Relaxed structures from a DFT study of AlH3(NMe3) adsorbed on bare NiSi(010), in the setting Pnma, whose b is the shortest axis

They can include metastable forms and reference structures, such as a clean host or a free molecule. Learned potentials proposed many of the starting structures, and made any amorphous part.

A slab (AlC3H12NNi40Si40), relaxed in r2SCAN+rVV10 with the first 32 atoms held:
97
Lattice="10.1792 0 0 0 11.0949 0 0 0 28" pbc="T T F"
Si 4.181 0.468 5
Si 9.271 0.468 5
Si 1.636 2.305 5
Si 6.726 2.305 5
Ni 5.048 3.819 5
Ni 10.138 3.819 5
Ni 2.503 4.502 5
Ni 7.593 4.502 5
Si 4.181 6.016 5
Si 9.271 6.016 5
Si 1.636 7.853 5
Si 6.726 7.853 5
Ni 5.048 9.367 5
Ni 10.138 9.367 5
Ni 2.503 10.049 5
Ni 7.593 10.049 5
Ni 2.586 1.046 6.674
Ni 7.676 1.046 6.674
Ni 0.041 1.728 6.674
Ni 5.131 1.728 6.674
Si 3.453 3.242 6.674
Si 8.543 3.242 6.674
Si 0.908 5.079 6.674
Si 5.998 5.079 6.674
Ni 2.586 6.593 6.674
Ni 7.676 6.593 6.674
Ni 0.041 7.276 6.674
Ni 5.131 7.276 6.674
Si 3.453 8.79 6.674
Si 8.543 8.79 6.674
Si 0.908 10.627 6.674
Si 5.998 10.627 6.674
Si 9.279 5.832 8.197
Si 4.162 5.855 8.194
Si 1.637 8.024 8.201
Si 6.72 8.027 8.183
Ni 5.009 9.463 8.34
Si 4.186 0.568 8.424
Si 9.271 0.584 8.432
Si 1.614 2.212 8.415
Si 6.715 2.209 8.409
Ni 5.035 3.728 8.367
Ni 10.111 3.713 8.372
Ni 2.452 4.406 8.357
Ni 7.561 4.391 8.371
Ni 10.114 9.485 8.397
Ni 2.489 10.149 8.364
Ni 7.58 10.15 8.38
Ni 2.563 6.608 9.641
Ni 7.674 6.605 9.591
Ni 0.046 7.241 9.623
Ni 5.122 7.263 9.619
Si 5.966 5.168 9.896
Si 3.421 8.713 9.911
Si 8.511 8.681 9.896
Si 0.862 5.104 9.979
Si 3.488 3.303 10.122
Ni 2.587 1.091 10.176
Ni 7.643 1.085 10.184
Si 8.553 3.315 10.213
Si 0.952 10.595 10.203
Si 6.018 10.562 10.157
Ni 0.018 1.711 10.281
Ni 5.113 1.673 10.263
Ni 2.511 4.92 11.507
Ni 7.518 4.96 11.492
Si 9.342 6.394 11.548
Ni 5.016 8.939 11.504
Ni 10.1 8.941 11.481
Si 9.164 0.014 11.611
Ni 4.979 4.163 11.571
Si 4.283 6.404 11.585
Si 6.79 7.413 11.578
Si 1.738 7.49 11.589
Ni 7.493 9.637 11.582
Ni 2.455 9.71 11.605
Si 4.158 0.051 11.677
Si 6.679 2.676 11.727
Ni 10.056 4.138 11.748
Si 1.832 2.712 11.751
Al 10.16 2.116 13.027
H 9.275 0.616 13.119
H 7.13 2.127 13.063
H 9.451 3.654 13.218
H 2.065 0.607 14.535
H 0.554 10.794 14.721
H 2.113 2.985 14.912
N 0.379 1.792 14.981
C 1.145 0.528 15.114
H 8.701 0.87 15.368
H 0.636 3.849 15.372
C 1.193 2.92 15.493
H 8.735 2.627 15.627
C 9.296 1.7 15.748
H 1.377 0.346 16.167
H 1.423 2.755 16.55
H 9.514 1.536 16.808

A slab (AlC3H12NNi40Si40), relaxed in r2SCAN+rVV10 with the first 32 atoms held:
97
Lattice="10.1792 0 0 0 11.0949 0 0 0 28" pbc="T T F"
Si 4.181 0.468 5
Si 9.271 0.468 5
Si 1.636 2.305 5
Si 6.726 2.305 5
Ni 5.048 3.819 5
Ni 10.138 3.819 5
Ni 2.503 4.502 5
Ni 7.593 4.502 5
Si 4.181 6.016 5
Si 9.271 6.016 5
Si 1.636 7.853 5
Si 6.726 7.853 5
Ni 5.048 9.367 5
Ni 10.138 9.367 5
Ni 2.503 10.049 5
Ni 7.593 10.049 5
Ni 2.586 1.046 6.674
Ni 7.676 1.046 6.674
Ni 0.041 1.728 6.674
Ni 5.131 1.728 6.674
Si 3.453 3.242 6.674
Si 8.543 3.242 6.674
Si 0.908 5.079 6.674
Si 5.998 5.079 6.674
Ni 2.586 6.593 6.674
Ni 7.676 6.593 6.674
Ni 0.041 7.276 6.674
Ni 5.131 7.276 6.674
Si 3.453 8.79 6.674
Si 8.543 8.79 6.674
Si 0.908 10.627 6.674
Si 5.998 10.627 6.674
Si 9.281 5.846 8.19
Si 4.206 5.896 8.231
Si 1.641 8.007 8.211
Si 6.691 8.005 8.208
Ni 2.483 4.431 8.329
Si 4.157 0.562 8.396
Si 9.261 0.555 8.419
Si 1.617 2.243 8.378
Si 6.706 2.208 8.419
Ni 5.032 3.747 8.367
Ni 10.107 3.725 8.376
Ni 7.562 4.397 8.354
Ni 4.998 9.462 8.389
Ni 10.115 9.456 8.373
Ni 2.482 10.133 8.388
Ni 7.573 10.128 8.37
Ni 2.586 6.597 9.645
Ni 7.682 6.594 9.595
Ni 0.041 7.236 9.653
Ni 5.134 7.281 9.767
Si 0.902 5.124 9.923
Si 5.979 5.139 9.932
Si 8.524 8.698 9.924
Si 3.401 8.691 9.997
Ni 7.635 1.086 10.231
Ni 2.501 1.152 10.174
Ni 5.069 1.698 10.197
Ni 10.174 1.657 10.243
Si 8.564 3.304 10.182
Si 3.459 3.353 10.163
Si 0.995 10.513 10.226
Si 6.085 10.51 10.196
Si 4.019 11.004 11.274
Ni 7.559 4.94 11.538
Ni 10.113 8.928 11.533
Si 9.216 0.011 11.634
Si 6.673 2.725 11.647
Ni 4.977 4.14 11.613
Ni 10.064 4.163 11.611
Ni 2.456 4.95 11.574
Si 9.374 6.379 11.614
Si 1.655 7.34 11.588
Si 6.883 7.394 11.56
Ni 7.531 9.639 11.646
Si 1.587 2.743 11.67
Si 4.294 6.337 11.67
Ni 5.032 8.804 11.802
Ni 2.473 9.539 11.881
H 5.441 9.039 13.284
H 2.19 9.856 13.402
H 5.543 0.497 13.761
H 3.871 1.123 13.801
Al 3.723 9.051 13.851
C 4.691 0.728 14.404
H 3.452 7.957 14.971
H 4.991 1.492 15.129
N 4.251 10.598 15.104
H 2.278 0.207 15.319
H 6.226 9.902 15.345
C 3.079 10.917 15.949
C 5.355 10.116 15.965
H 2.74 10.009 16.448
H 5.042 9.205 16.472
H 3.35 0.575 16.696
H 5.614 10.882 16.702

A slab (AlC3H12NNi40Si40), relaxed in r2SCAN+rVV10 with the first 32 atoms held:
97
Lattice="10.1792 0 0 0 11.0949 0 0 0 28" pbc="T T F"
Si 4.181 0.468 5
Si 9.271 0.468 5
Si 1.636 2.305 5
Si 6.726 2.305 5
Ni 5.048 3.819 5
Ni 10.138 3.819 5
Ni 2.503 4.502 5
Ni 7.593 4.502 5
Si 4.181 6.016 5
Si 9.271 6.016 5
Si 1.636 7.853 5
Si 6.726 7.853 5
Ni 5.048 9.367 5
Ni 10.138 9.367 5
Ni 2.503 10.049 5
Ni 7.593 10.049 5
Ni 2.586 1.046 6.674
Ni 7.676 1.046 6.674
Ni 0.041 1.728 6.674
Ni 5.131 1.728 6.674
Si 3.453 3.242 6.674
Si 8.543 3.242 6.674
Si 0.908 5.079 6.674
Si 5.998 5.079 6.674
Ni 2.586 6.593 6.674
Ni 7.676 6.593 6.674
Ni 0.041 7.276 6.674
Ni 5.131 7.276 6.674
Si 3.453 8.79 6.674
Si 8.543 8.79 6.674
Si 0.908 10.627 6.674
Si 5.998 10.627 6.674
Si 4.184 5.832 8.182
Si 9.251 5.837 8.189
Si 1.631 8.038 8.177
Si 6.727 8.035 8.186
Si 4.186 0.581 8.438
Si 9.273 0.576 8.437
Si 1.621 2.206 8.406
Si 6.707 2.199 8.413
Ni 5.03 3.715 8.37
Ni 10.116 3.713 8.391
Ni 2.467 4.397 8.358
Ni 7.545 4.38 8.396
Ni 5.016 9.481 8.365
Ni 10.099 9.473 8.356
Ni 2.489 10.154 8.361
Ni 7.571 10.157 8.39
Ni 2.586 6.622 9.578
Ni 7.651 6.608 9.61
Ni 0.033 7.259 9.6
Ni 5.127 7.256 9.587
Si 0.879 5.176 9.892
Si 3.426 8.713 9.897
Si 8.509 8.698 9.904
Si 5.929 5.14 9.962
Ni 2.576 1.08 10.157
Ni 7.644 1.079 10.196
Si 3.487 3.329 10.161
Si 8.575 3.276 10.184
Si 0.981 10.545 10.178
Si 5.969 10.576 10.202
Ni 0.029 1.655 10.297
Ni 5.107 1.697 10.302
Ni 7.58 4.928 11.477
Ni 2.46 4.977 11.467
Si 4.258 6.433 11.531
Ni 4.999 8.883 11.521
Ni 10.112 8.912 11.491
Ni 10.096 4.168 11.587
Si 9.368 6.396 11.569
Si 1.71 7.397 11.575
Si 6.831 7.457 11.58
Ni 2.425 9.614 11.621
Ni 7.508 9.692 11.573
Si 9.228 11.084 11.62
Si 1.647 2.728 11.664
Si 6.771 2.737 11.741
Ni 4.966 4.152 11.763
Si 4.11 11.076 11.769
Al 4.331 2.129 12.886
H 2.447 2.209 12.966
H 7.061 2.083 13.071
H 4.472 3.857 13.236
H 5.094 10.781 14.545
H 6.553 0.686 14.572
N 4.75 1.743 14.888
C 5.583 0.524 15.04
H 2.942 0.669 15.042
H 6.375 3.076 15.052
C 3.441 1.503 15.538
H 2.821 2.395 15.452
H 4.804 3.768 15.48
C 5.428 2.879 15.553
H 5.715 0.307 16.105
H 3.591 1.263 16.595
H 5.607 2.635 16.604

A slab (AlC3H12NNi40Si40), relaxed in r2SCAN+rVV10 with the first 32 atoms held:
97
Lattice="10.1792 0 0 0 11.0949 0 0 0 28" pbc="T T F"
Si 4.181 0.468 5
Si 9.271 0.468 5
Si 1.636 2.305 5
Si 6.726 2.305 5
Ni 5.048 3.819 5
Ni 10.138 3.819 5
Ni 2.503 4.502 5
Ni 7.593 4.502 5
Si 4.181 6.016 5
Si 9.271 6.016 5
Si 1.636 7.853 5
Si 6.726 7.853 5
Ni 5.048 9.367 5
Ni 10.138 9.367 5
Ni 2.503 10.049 5
Ni 7.593 10.049 5
Ni 2.586 1.046 6.674
Ni 7.676 1.046 6.674
Ni 0.041 1.728 6.674
Ni 5.131 1.728 6.674
Si 3.453 3.242 6.674
Si 8.543 3.242 6.674
Si 0.908 5.079 6.674
Si 5.998 5.079 6.674
Ni 2.586 6.593 6.674
Ni 7.676 6.593 6.674
Ni 0.041 7.276 6.674
Ni 5.131 7.276 6.674
Si 3.453 8.79 6.674
Si 8.543 8.79 6.674
Si 0.908 10.627 6.674
Si 5.998 10.627 6.674
Si 4.196 5.866 8.207
Si 9.286 5.895 8.236
Si 1.62 7.996 8.215
Si 6.717 7.99 8.218
Ni 2.477 4.413 8.338
Ni 7.572 4.426 8.344
Si 9.257 0.547 8.386
Si 4.149 0.558 8.417
Si 1.631 2.216 8.418
Si 6.719 2.229 8.406
Ni 5.028 3.734 8.372
Ni 10.124 3.748 8.361
Ni 5 9.447 8.351
Ni 10.114 9.454 8.383
Ni 2.474 10.123 8.37
Ni 7.582 10.129 8.396
Ni 2.595 6.599 9.627
Ni 7.67 6.599 9.682
Ni 5.119 7.255 9.701
Ni 0.061 7.26 9.751
Si 0.909 5.119 9.942
Si 5.977 5.136 9.925
Si 8.543 8.693 9.934
Si 3.396 8.728 9.975
Ni 0.008 1.708 10.135
Si 6.013 10.577 10.104
Ni 2.553 1.091 10.248
Ni 7.613 1.126 10.232
Ni 5.088 1.698 10.216
Si 3.441 3.323 10.165
Si 8.566 3.325 10.153
Si 0.961 10.52 10.231
Si 9.189 0.092 11.531
Ni 5.033 9.027 11.507
Ni 4.976 4.115 11.591
Ni 10.065 4.138 11.619
Ni 2.474 4.945 11.572
Ni 7.537 4.893 11.556
Si 4.331 6.327 11.637
Si 9.322 6.324 11.619
Si 1.784 7.414 11.57
Si 6.78 7.486 11.613
Ni 7.512 9.724 11.559
Si 4.208 0.092 11.657
Si 1.589 2.72 11.699
Si 6.694 2.716 11.682
Ni 10.021 8.72 11.78
Ni 2.482 9.718 11.792
H 9.93 0.555 12.913
Al 0.747 10.214 13.281
H 9.923 8.79 13.379
H 2.453 10.097 13.371
H 0.873 1.662 14.879
H 8.877 0.616 14.969
H 2.33 0.713 15.223
N 0.534 10.699 15.218
H 8.735 9.973 15.304
C 1.282 0.856 15.489
C 9.281 10.883 15.552
H 0.545 8.677 15.811
H 2.144 9.448 15.756
C 1.098 9.591 16.025
H 1.2 1.114 16.549
H 9.177 0.007 16.618
H 1.018 9.831 17.089

A slab (AlC3H12NNi40Si40), relaxed in r2SCAN+rVV10 with the first 32 atoms held:
97
Lattice="10.1792 0 0 0 11.0949 0 0 0 28" pbc="T T F"
Si 4.181 0.468 5
Si 9.271 0.468 5
Si 1.636 2.305 5
Si 6.726 2.305 5
Ni 5.048 3.819 5
Ni 10.138 3.819 5
Ni 2.503 4.502 5
Ni 7.593 4.502 5
Si 4.181 6.016 5
Si 9.271 6.016 5
Si 1.636 7.853 5
Si 6.726 7.853 5
Ni 5.048 9.367 5
Ni 10.138 9.367 5
Ni 2.503 10.049 5
Ni 7.593 10.049 5
Ni 2.586 1.046 6.674
Ni 7.676 1.046 6.674
Ni 0.041 1.728 6.674
Ni 5.131 1.728 6.674
Si 3.453 3.242 6.674
Si 8.543 3.242 6.674
Si 0.908 5.079 6.674
Si 5.998 5.079 6.674
Ni 2.586 6.593 6.674
Ni 7.676 6.593 6.674
Ni 0.041 7.276 6.674
Ni 5.131 7.276 6.674
Si 3.453 8.79 6.674
Si 8.543 8.79 6.674
Si 0.908 10.627 6.674
Si 5.998 10.627 6.674
Si 4.175 5.854 8.21
Si 9.266 5.853 8.198
Si 1.642 8.02 8.193
Si 6.726 8.007 8.205
Ni 10.103 9.462 8.335
Si 4.178 0.554 8.413
Si 9.255 0.564 8.421
Si 1.612 2.21 8.399
Si 6.723 2.21 8.422
Ni 5.037 3.727 8.368
Ni 10.115 3.729 8.37
Ni 2.46 4.393 8.405
Ni 7.565 4.408 8.36
Ni 5.019 9.455 8.355
Ni 2.485 10.143 8.379
Ni 7.57 10.14 8.369
Ni 2.566 6.61 9.638
Ni 0.036 7.274 9.607
Ni 7.68 6.619 9.656
Ni 5.136 7.25 9.661
Si 5.988 5.153 9.924
Si 3.436 8.705 9.919
Si 8.522 8.736 9.921
Si 0.821 5.152 9.973
Ni 2.539 1.07 10.18
Ni 7.644 1.104 10.24
Ni 5.1 1.672 10.224
Ni 10.172 1.655 10.247
Si 3.491 3.283 10.174
Si 8.636 3.355 10.199
Si 0.91 10.534 10.161
Si 6.04 10.549 10.176
Ni 2.472 4.904 11.478
Ni 7.57 4.928 11.532
Si 9.33 6.481 11.549
Ni 5.012 8.942 11.533
Ni 10.095 8.913 11.55
Si 4.136 0.032 11.632
Si 1.587 2.714 11.598
Si 6.685 2.741 11.613
Ni 4.981 4.158 11.601
Si 4.264 6.379 11.599
Si 1.747 7.493 11.578
Si 6.814 7.475 11.612
Ni 2.432 9.711 11.585
Ni 7.529 9.695 11.624
Si 9.232 0.029 11.682
Ni 10.077 4.242 11.856
H 1.832 2.044 13.033
H 9.45 4.165 13.306
Al 0.427 2.957 13.795
H 2.05 5.594 14.01
H 3.406 3.64 14.201
H 9.967 1.771 14.626
C 1.589 5.38 14.976
H 0.572 5.772 14.969
C 2.952 3.398 15.165
N 1.559 3.911 15.187
H 2.947 2.316 15.301
H 2.168 5.852 15.776
H 3.529 3.868 15.967
C 0.957 3.631 16.512
H 10.107 3.99 16.525
H 0.958 2.559 16.695
H 1.528 4.145 17.29

A slab (AlC3H12NNi40Si40), relaxed in r2SCAN+rVV10 with the first 32 atoms held:
97
Lattice="10.1792 0 0 0 11.0949 0 0 0 28" pbc="T T F"
Si 4.181 0.468 5
Si 9.271 0.468 5
Si 1.636 2.305 5
Si 6.726 2.305 5
Ni 5.048 3.819 5
Ni 10.138 3.819 5
Ni 2.503 4.502 5
Ni 7.593 4.502 5
Si 4.181 6.016 5
Si 9.271 6.016 5
Si 1.636 7.853 5
Si 6.726 7.853 5
Ni 5.048 9.367 5
Ni 10.138 9.367 5
Ni 2.503 10.049 5
Ni 7.593 10.049 5
Ni 2.586 1.046 6.674
Ni 7.676 1.046 6.674
Ni 0.041 1.728 6.674
Ni 5.131 1.728 6.674
Si 3.453 3.242 6.674
Si 8.543 3.242 6.674
Si 0.908 5.079 6.674
Si 5.998 5.079 6.674
Ni 2.586 6.593 6.674
Ni 7.676 6.593 6.674
Ni 0.041 7.276 6.674
Ni 5.131 7.276 6.674
Si 3.453 8.79 6.674
Si 8.543 8.79 6.674
Si 0.908 10.627 6.674
Si 5.998 10.627 6.674
Si 4.184 5.832 8.182
Si 9.251 5.838 8.19
Si 1.631 8.038 8.178
Si 6.727 8.035 8.186
Si 4.186 0.581 8.438
Si 9.272 0.576 8.437
Si 1.621 2.207 8.405
Si 6.707 2.199 8.413
Ni 5.03 3.716 8.369
Ni 10.115 3.713 8.391
Ni 2.466 4.398 8.358
Ni 7.545 4.38 8.397
Ni 5.016 9.481 8.365
Ni 10.098 9.473 8.356
Ni 2.489 10.154 8.361
Ni 7.571 10.157 8.39
Ni 2.585 6.622 9.578
Ni 7.651 6.608 9.612
Ni 0.033 7.259 9.601
Ni 5.127 7.257 9.587
Si 0.879 5.176 9.891
Si 3.426 8.714 9.898
Si 8.508 8.698 9.904
Si 5.929 5.14 9.962
Ni 2.576 1.081 10.157
Ni 7.643 1.079 10.196
Si 3.486 3.329 10.16
Si 8.572 3.275 10.185
Si 0.981 10.546 10.178
Si 5.967 10.578 10.202
Ni 0.028 1.655 10.296
Ni 5.105 1.698 10.299
Ni 7.578 4.925 11.478
Ni 2.459 4.978 11.467
Si 4.257 6.434 11.53
Ni 4.998 8.885 11.522
Ni 10.112 8.913 11.491
Ni 10.094 4.168 11.586
Si 9.366 6.396 11.569
Si 1.71 7.399 11.575
Si 6.83 7.458 11.581
Ni 2.426 9.617 11.622
Ni 7.507 9.693 11.572
Si 9.228 11.084 11.619
Si 1.645 2.728 11.661
Si 6.767 2.734 11.743
Ni 4.965 4.152 11.762
Si 4.112 11.079 11.774
Al 4.323 2.137 12.888
H 2.441 2.209 12.964
H 7.047 2.067 13.071
H 4.46 3.868 13.23
H 6.452 0.622 14.606
H 4.939 10.801 14.626
N 4.716 1.789 14.902
H 6.415 3.031 15.031
C 5.48 0.531 15.088
H 2.85 0.824 15.095
H 2.828 2.568 15.44
H 4.886 3.825 15.434
C 5.458 2.904 15.534
C 3.396 1.646 15.56
H 5.611 0.342 16.158
H 3.534 1.437 16.625
H 5.621 2.681 16.593

A slab (AlC3H12NNi40Si40), relaxed in r2SCAN+rVV10 with the first 32 atoms held:
97
Lattice="10.1792 0 0 0 11.0949 0 0 0 28" pbc="T T F"
Si 4.181 0.468 5
Si 9.271 0.468 5
Si 1.636 2.305 5
Si 6.726 2.305 5
Ni 5.048 3.819 5
Ni 10.138 3.819 5
Ni 2.503 4.502 5
Ni 7.593 4.502 5
Si 4.181 6.016 5
Si 9.271 6.016 5
Si 1.636 7.853 5
Si 6.726 7.853 5
Ni 5.048 9.367 5
Ni 10.138 9.367 5
Ni 2.503 10.049 5
Ni 7.593 10.049 5
Ni 2.586 1.046 6.674
Ni 7.676 1.046 6.674
Ni 0.041 1.728 6.674
Ni 5.131 1.728 6.674
Si 3.453 3.242 6.674
Si 8.543 3.242 6.674
Si 0.908 5.079 6.674
Si 5.998 5.079 6.674
Ni 2.586 6.593 6.674
Ni 7.676 6.593 6.674
Ni 0.041 7.276 6.674
Ni 5.131 7.276 6.674
Si 3.453 8.79 6.674
Si 8.543 8.79 6.674
Si 0.908 10.627 6.674
Si 5.998 10.627 6.674
Si 4.183 5.837 8.187
Si 9.253 5.841 8.191
Si 1.635 8.034 8.182
Si 6.724 8.03 8.188
Si 4.185 0.579 8.437
Si 9.272 0.568 8.427
Si 1.623 2.206 8.406
Si 6.707 2.203 8.409
Ni 5.031 3.718 8.362
Ni 10.116 3.715 8.392
Ni 2.469 4.397 8.368
Ni 7.544 4.384 8.39
Ni 5.016 9.478 8.367
Ni 10.102 9.47 8.354
Ni 2.49 10.153 8.364
Ni 7.571 10.152 8.386
Ni 2.589 6.623 9.594
Ni 7.651 6.608 9.614
Ni 0.035 7.262 9.605
Ni 5.126 7.255 9.604
Si 0.878 5.181 9.895
Si 3.429 8.717 9.905
Si 8.511 8.699 9.905
Si 5.928 5.137 9.958
Ni 2.58 1.083 10.167
Ni 7.646 1.074 10.184
Si 3.492 3.323 10.167
Si 8.559 3.273 10.175
Si 0.985 10.547 10.177
Si 5.966 10.582 10.197
Ni 0.017 1.654 10.277
Ni 5.118 1.701 10.282
Ni 7.572 4.916 11.472
Ni 2.464 4.959 11.472
Si 4.267 6.41 11.547
Ni 5.002 8.893 11.531
Ni 10.117 8.916 11.493
Si 1.591 2.739 11.625
Ni 10.066 4.188 11.582
Si 9.347 6.413 11.569
Si 1.724 7.416 11.585
Si 6.831 7.465 11.579
Ni 2.441 9.639 11.622
Ni 7.508 9.7 11.568
Si 9.23 11.087 11.611
Si 6.772 2.708 11.758
Ni 4.986 4.128 11.762
Si 4.154 11.087 11.805
Al 4.076 2.203 12.819
H 2.234 2.19 12.961
H 7.091 2.064 13.076
H 4.796 3.795 13.274
H 2.104 0.872 14.785
H 3.596 11.013 14.813
N 3.883 2.005 14.882
H 5.731 1.006 15.023
H 2.219 3.295 15.011
C 3.1 0.797 15.223
H 5.82 2.771 15.203
H 3.793 4.088 15.201
C 3.214 3.198 15.446
C 5.243 1.881 15.452
H 3.016 0.708 16.31
H 5.182 1.772 16.539
H 3.13 3.097 16.532

A slab (AlC3H12NNi40Si40), relaxed in r2SCAN+rVV10 with the first 32 atoms held:
97
Lattice="10.1792 0 0 0 11.0949 0 0 0 28" pbc="T T F"
Si 4.181 0.468 5
Si 9.271 0.468 5
Si 1.636 2.305 5
Si 6.726 2.305 5
Ni 5.048 3.819 5
Ni 10.138 3.819 5
Ni 2.503 4.502 5
Ni 7.593 4.502 5
Si 4.181 6.016 5
Si 9.271 6.016 5
Si 1.636 7.853 5
Si 6.726 7.853 5
Ni 5.048 9.367 5
Ni 10.138 9.367 5
Ni 2.503 10.049 5
Ni 7.593 10.049 5
Ni 2.586 1.046 6.674
Ni 7.676 1.046 6.674
Ni 0.041 1.728 6.674
Ni 5.131 1.728 6.674
Si 3.453 3.242 6.674
Si 8.543 3.242 6.674
Si 0.908 5.079 6.674
Si 5.998 5.079 6.674
Ni 2.586 6.593 6.674
Ni 7.676 6.593 6.674
Ni 0.041 7.276 6.674
Ni 5.131 7.276 6.674
Si 3.453 8.79 6.674
Si 8.543 8.79 6.674
Si 0.908 10.627 6.674
Si 5.998 10.627 6.674
Si 4.174 5.844 8.202
Si 9.27 5.839 8.186
Si 1.637 8.034 8.192
Si 6.721 8.017 8.189
Ni 7.552 4.411 8.326
Ni 5.015 9.462 8.347
Si 4.187 0.569 8.425
Si 9.258 0.586 8.43
Si 1.62 2.212 8.407
Si 6.712 2.205 8.424
Ni 5.025 3.718 8.384
Ni 10.116 3.719 8.367
Ni 2.459 4.392 8.387
Ni 10.106 9.491 8.396
Ni 7.577 10.147 8.38
Ni 2.488 10.153 8.376
Ni 2.567 6.611 9.62
Ni 7.672 6.601 9.608
Ni 5.134 7.246 9.636
Ni 0.037 7.255 9.6
Si 0.845 5.139 9.947
Si 5.989 5.134 9.925
Si 3.433 8.702 9.905
Si 8.5 8.688 9.902
Si 8.54 3.354 10.139
Ni 2.567 1.086 10.177
Ni 7.661 1.099 10.227
Si 3.469 3.282 10.184
Si 0.93 10.599 10.198
Si 6.043 10.554 10.165
Ni 0.01 1.721 10.261
Ni 5.107 1.666 10.271
Ni 2.471 4.913 11.48
Ni 7.564 4.947 11.539
Si 9.364 6.406 11.543
Ni 5.025 8.926 11.508
Ni 10.099 8.923 11.49
Si 4.153 0.012 11.643
Ni 4.973 4.168 11.603
Si 4.253 6.392 11.58
Si 6.804 7.413 11.592
Si 1.742 7.475 11.579
Ni 7.512 9.642 11.607
Ni 2.441 9.697 11.583
Si 9.207 0.013 11.672
Ni 10.082 4.134 11.744
Si 1.654 2.699 11.757
Si 6.651 2.686 11.75
Al 8.806 2.482 12.82
H 9.524 0.767 13.039
H 1.968 2.061 13.079
H 9.981 3.777 13.262
H 6.675 1.301 14.589
H 8.067 0.215 14.764
H 6.964 3.69 14.807
N 8.525 2.274 14.852
C 7.613 1.14 15.121
H 8.574 4.365 15.121
H 0.085 1.132 15.191
H 0.302 2.888 15.333
C 7.905 3.531 15.333
C 9.811 2.057 15.549
H 7.423 1.063 16.196
H 7.724 3.465 16.41
H 9.643 1.986 16.628

A slab (AlC3H12NNi40Si40), relaxed in rev-vdW-DF2 with the first 32 atoms held:
97
Lattice="10.2708 0 0 0 11.1947 0 0 0 28.252" pbc="T T F"
Si 4.219 0.472 5.045
Si 9.354 0.472 5.045
Si 1.651 2.326 5.045
Si 6.787 2.326 5.045
Ni 5.093 3.853 5.045
Ni 10.229 3.853 5.045
Ni 2.526 4.543 5.045
Ni 7.661 4.543 5.045
Si 4.219 6.07 5.045
Si 9.354 6.07 5.045
Si 1.651 7.924 5.045
Si 6.787 7.924 5.045
Ni 5.093 9.451 5.045
Ni 10.229 9.451 5.045
Ni 2.526 10.139 5.045
Ni 7.661 10.139 5.045
Ni 2.609 1.055 6.734
Ni 7.745 1.055 6.734
Ni 0.041 1.744 6.734
Ni 5.177 1.744 6.734
Si 3.484 3.271 6.734
Si 8.62 3.271 6.734
Si 0.916 5.125 6.734
Si 6.052 5.125 6.734
Ni 2.609 6.652 6.734
Ni 7.745 6.652 6.734
Ni 0.041 7.341 6.734
Ni 5.177 7.341 6.734
Si 3.484 8.869 6.734
Si 8.62 8.869 6.734
Si 0.916 10.723 6.734
Si 6.052 10.723 6.734
Si 4.227 5.938 8.294
Si 9.353 5.967 8.32
Si 1.623 8.05 8.299
Si 6.763 8.039 8.307
Ni 5.071 3.779 8.435
Ni 10.213 3.791 8.429
Ni 2.501 4.456 8.409
Ni 7.64 4.471 8.415
Ni 5.045 9.525 8.421
Ni 2.493 10.202 8.438
Si 9.324 0.548 8.451
Si 4.17 0.556 8.482
Si 1.633 2.239 8.486
Si 6.766 2.255 8.47
Ni 10.205 9.537 8.456
Ni 7.647 10.209 8.462
Ni 2.618 6.661 9.737
Ni 7.733 6.662 9.81
Ni 5.164 7.312 9.836
Ni 0.058 7.32 9.863
Si 0.923 5.163 10.021
Si 6.042 5.165 10.013
Si 8.628 8.78 10.019
Si 3.446 8.817 10.063
Ni 0.007 1.728 10.202
Si 3.477 3.347 10.238
Si 8.645 3.348 10.227
Si 6.065 10.683 10.175
Ni 2.575 1.097 10.319
Ni 7.683 1.134 10.295
Ni 5.136 1.718 10.268
Si 0.975 10.61 10.312
Si 9.281 0.11 11.61
Ni 5.085 9.175 11.61
Ni 7.587 9.845 11.647
Ni 5.029 4.109 11.683
Ni 10.161 4.159 11.706
Ni 2.493 4.946 11.668
Ni 7.609 4.878 11.656
Si 9.39 6.355 11.74
Si 1.809 7.523 11.683
Si 6.833 7.614 11.736
Si 4.25 0.154 11.778
Si 1.594 2.711 11.79
Si 6.753 2.691 11.789
Si 4.371 6.319 11.764
Ni 10.104 8.798 11.89
Ni 2.519 9.838 11.882
H 10.055 0.558 13.007
Al 0.777 10.315 13.391
H 10.018 8.905 13.503
H 2.492 10.179 13.487
H 1.001 1.657 15.017
H 9.041 0.7 15.097
H 2.42 0.64 15.393
H 8.823 10.149 15.409
N 0.569 10.8 15.356
C 1.367 0.829 15.64
C 9.408 11.038 15.678
H 0.49 8.763 15.931
H 2.132 9.471 15.885
C 1.085 9.659 16.155
H 1.276 1.096 16.706
H 9.297 0.053 16.754
H 1.015 9.891 17.231
